Relaxed surfaces of WAl3 (C2/m)

Miller indices refer to the conventional cell with roughly a = 4.8 Å, b = 8.4 Å, c = 9.1 Å, beta = 100.2°. A slab's termination, or an adsorbate's site, needn't be the most stable one. Unless it was free, the lattice is the bulk crystal's, which may come from another functional.

A (001) slab (18 Al and 6 W atoms), relaxed in r2SCAN with the first 12 atoms held:
24
Lattice="4.7449 0 0 2.3725 4.2955 0 0 0 30.4165" pbc="T T F"
W 0.912 0 11.811
Al 3.317 1.442 11.795
Al 5.689 2.854 11.795
Al 4.095 0 14.076
Al 1.723 1.348 14.076
Al 4.095 2.947 14.076
W 2.533 0 16.341
Al 4.873 1.442 16.356
Al 2.501 2.854 16.356
W 0.715 0 18.561
Al 3.088 1.426 18.561
Al 5.46 2.869 18.561
Al 2.319 1.5 7.254
Al 4.691 2.796 7.254
W 4.655 0 7.499
W 3.076 0 9.415
Al 5.444 1.447 9.583
Al 3.072 2.849 9.583
W 3.62 0 20.784
Al 1.277 1.429 20.76
Al 3.649 2.867 20.76
Al 2.047 0 23.057
Al 4.407 1.372 23.056
Al 2.035 2.924 23.056

A (10-1) slab (45 Al and 15 W atoms), relaxed in r2SCAN:
60
Lattice="8.591 0 0 0 9.3768 0 0 0 24.05" pbc="T T F"
Al 1.33 4.012 7.252
Al 7.261 4.012 7.252
Al 4.296 4.085 7.377
Al 2.78 6.486 7.423
Al 5.811 6.486 7.423
Al 1.456 8.776 7.428
Al 7.135 8.776 7.428
Al 2.82 1.649 7.452
Al 5.771 1.649 7.452
W 0 6.454 7.537
W 0 1.681 7.762
W 4.296 8.794 7.762
W 4.296 5.715 9.606
W 0 7.868 9.62
Al 0 3.329 9.701
Al 2.968 3.294 9.684
Al 5.623 3.294 9.684
Al 1.485 5.646 9.662
Al 7.106 5.646 9.662
W 4.296 0.85 9.831
Al 2.808 7.968 9.818
Al 5.783 7.968 9.818
Al 1.392 0.867 9.888
Al 7.199 0.867 9.888
W 0 4.952 11.799
Al 2.85 5.03 11.926
Al 5.741 5.03 11.926
Al 1.352 2.616 12.025
Al 4.296 2.616 12.025
Al 7.239 2.616 12.025
Al 1.363 7.305 12.025
W 4.296 7.305 12.025
Al 7.228 7.305 12.025
Al 2.85 0.202 12.124
Al 5.741 0.202 12.124
W 0 0.28 12.251
Al 1.392 4.365 14.162
W 4.296 4.383 14.219
Al 7.199 4.365 14.162
Al 2.808 6.641 14.232
Al 5.783 6.641 14.232
Al 0 1.903 14.349
Al 2.968 1.939 14.366
Al 5.623 1.939 14.366
W 0 6.741 14.43
W 4.296 8.894 14.444
Al 1.485 8.964 14.388
Al 7.106 8.964 14.388
W 0 3.551 16.288
W 4.296 5.816 16.288
W 0 8.156 16.513
Al 2.82 3.584 16.598
Al 5.771 3.584 16.598
Al 1.456 5.833 16.622
Al 7.135 5.833 16.622
Al 2.78 8.124 16.627
Al 5.811 8.124 16.627
Al 4.296 1.147 16.673
Al 1.33 1.221 16.798
Al 7.261 1.221 16.798

A (131) slab (45 Al and 15 W atoms), relaxed in r2SCAN:
60
Lattice="8.3132 0 0 -2.5257 9.6266 0 0 0 24.0176" pbc="T T F"
Al 1.616 3.924 7.13
Al 0.176 1.415 7.349
Al 3.02 1.48 7.333
Al 7.209 3.854 7.253
Al 4.439 8.674 7.31
Al 2.984 6.309 7.448
Al -0.992 8.611 7.402
W 5.767 1.451 7.54
Al 4.441 3.852 7.468
Al 5.865 6.27 7.476
W 0.267 6.237 7.629
W 1.728 8.722 7.57
W 1.702 0.623 9.611
Al 4.478 0.592 9.726
Al 7.235 0.564 9.655
Al 0.375 2.992 9.74
Al 3.109 3.003 9.729
Al 5.819 3.059 9.656
Al 0.446 7.823 9.732
Al 3.181 7.846 9.716
W 5.963 7.765 9.715
Al -1.04 5.402 9.794
Al 1.714 5.45 9.762
W 4.476 5.464 9.817
Al 1.766 2.142 11.916
Al -2.106 9.324 11.909
Al 0.637 9.353 11.934
Al 7.333 2.145 12.009
W 0.396 4.526 12.037
Al -0.866 6.941 11.997
W 1.913 6.958 12.009
Al 4.693 6.975 12.02
W 3.431 9.39 11.981
Al 4.586 2.147 12.102
Al 3.19 4.563 12.084
Al 5.933 4.592 12.108
W -0.649 8.452 14.2
Al 4.867 8.514 14.224
Al 3.243 1.286 14.289
Al 5.978 1.297 14.278
Al 1.875 3.698 14.291
Al 0.645 6.07 14.302
Al 3.381 6.093 14.285
W 6.177 6.151 14.302
Al 2.113 8.466 14.256
Al 0.534 1.23 14.362
Al -0.882 3.726 14.363
W 4.65 3.667 14.407
W 2.099 5.194 16.447
W 3.56 7.679 16.388
Al 1.912 0.437 16.549
W 0.586 2.838 16.477
Al 6.275 7.645 16.542
Al 4.819 5.305 16.615
Al 0.843 7.606 16.57
Al 3.332 2.81 16.685
Al 6.176 2.874 16.668
Al -0.612 5.241 16.708
Al 7.456 0.435 16.765
Al 4.737 0.365 16.888
